Relaxed crystal structures

CuWO4 (P21), relaxed in r2SCAN:
{"group": "P2_1", "cell": {"a": 5.671, "b": 4.836, "c": 5.56, "beta": 116.62}, "sites": [["Cu", "2a", -0.0037, 0, 0.2518], ["W", "2a", 0.4779, 0.5572, 0.2384], ["O", "2a", 0.1799, 0.3302, 0.1055], ["O", "2a", 0.8291, 0.6685, 0.4022], ["O", "2a", 0.6318, 0.2992, 0.5791], ["O", "2a", 0.3716, 0.7379, 0.921]]}

CuWO3F2 (Cc), relaxed in r2SCAN:
{"group": "Cc", "cell": {"a": 9.684, "b": 3.703, "c": 10.032, "beta": 98.67}, "sites": [["Cu", "4a", 0, 0.2623, 0], ["W", "4a", 0.2496, 0.6622, 0.2288], ["O", "4a", 0.0882, 0.6341, 0.1195], ["O", "4a", 0.3645, 0.6753, 0.11], ["O", "4a", 0.2572, 0.157, 0.2656], ["F", "4a", 0.4213, 0.6363, 0.385], ["F", "4a", 0.1455, 0.6744, 0.3958]]}

CuMnWS4 (P-42c), relaxed in r2SCAN:
{"group": "P-42c", "cell": {"a": 5.559, "c": 10.912}, "sites": [["W", "2a", 0, 0, 0.25], ["Mn", "2b", 0.5, 0, 0.25], ["Cu", "2e", 0, 0, 0], ["S", "8n", 0.2302, 0.2364, 0.1292]]}

Cu2WS4 (P-42c), relaxed in r2SCAN:
{"group": "P-42c", "cell": {"a": 5.423, "c": 10.833}, "sites": [["W", "2a", 0, 0, 0.25], ["Cu", "2b", 0.5, 0, 0.25], ["Cu", "2e", 0, 0, 0], ["S", "8n", 0.2384, 0.2368, 0.1308]]}

CuMnWTe4 (P-42c), relaxed in r2SCAN:
{"group": "P-42c", "cell": {"a": 6.074, "c": 11.616}, "sites": [["W", "2a", 0, 0, 0.25], ["Mn", "2b", 0.5, 0, 0.25], ["Cu", "2e", 0, 0, 0], ["Te", "8n", 0.2345, 0.2639, 0.1243]]}

CuNiWS4 (P-42c), relaxed in r2SCAN:
{"group": "P-42c", "cell": {"a": 5.395, "c": 10.839}, "sites": [["W", "2a", 0, 0, 0.25], ["Ni", "2b", 0.5, 0, 0.25], ["Cu", "2e", 0, 0, 0], ["S", "8n", 0.2493, 0.2288, 0.1305]]}

Cu2WCl6 (P21/c), relaxed in r2SCAN:
{"group": "P2_1/n", "cell": {"a": 6.081, "b": 6.259, "c": 10.689, "beta": 87.56}, "sites": [["W", "2a", 0, 0, 0], ["Cu", "4e", 0.0804, 0.6732, 0.3378], ["Cl", "4e", 0.233, 0.3063, -0.0016], ["Cl", "4e", 0.2315, 0.8338, 0.1547], ["Cl", "4e", 0.2165, 0.8448, 0.8343]]}

CuMnWO6 (P-421m), relaxed in r2SCAN:
{"group": "P-42_1m", "cell": {"a": 4.488, "c": 9.172}, "sites": [["Cu", "2c", 0, 0.5, 0.0982], ["Mn", "2c", 0, 0.5, 0.4257], ["W", "2c", 0, 0.5, 0.7566], ["O", "4e", 0.2038, 0.7038, 0.2761], ["O", "4e", 0.1973, 0.6973, 0.5778], ["O", "4e", 0.2068, 0.7068, 0.8937]]}

CuMnWO6 (P21), relaxed in r2SCAN:
{"group": "P2_1", "cell": {"a": 4.493, "b": 4.499, "c": 9.18, "beta": 87.08}, "sites": [["Cu", "2a", 0.7774, 0.515, 0.0976], ["Mn", "2a", 0.7535, 0.5347, 0.4255], ["W", "2a", 0.7331, 0.5289, 0.7562], ["O", "2a", 0.9807, 0.7345, 0.28], ["O", "2a", 0.571, 0.3314, 0.2714], ["O", "2a", 0.9369, 0.7308, 0.5781], ["O", "2a", 0.5403, 0.3391, 0.5772], ["O", "2a", 0.9271, 0.7146, 0.905], ["O", "2a", 0.507, 0.3166, 0.8826]]}

Ba2CuWO6 (C2/c), relaxed in r2SCAN:
{"group": "C2/c", "cell": {"a": 9.758, "b": 5.854, "c": 11.647, "beta": 126.34}, "sites": [["Ba", "8f", 0.2492, 0.0132, 0.3745], ["Cu", "4a", 0, 0, 0], ["W", "4e", 0, 0.5225, 0.25], ["O", "8f", -0.0002, 0.2984, 0.1346], ["O", "8f", 0.0043, 0.7641, 0.1335], ["O", "8f", 0.2541, 0.0233, 0.1264]]}
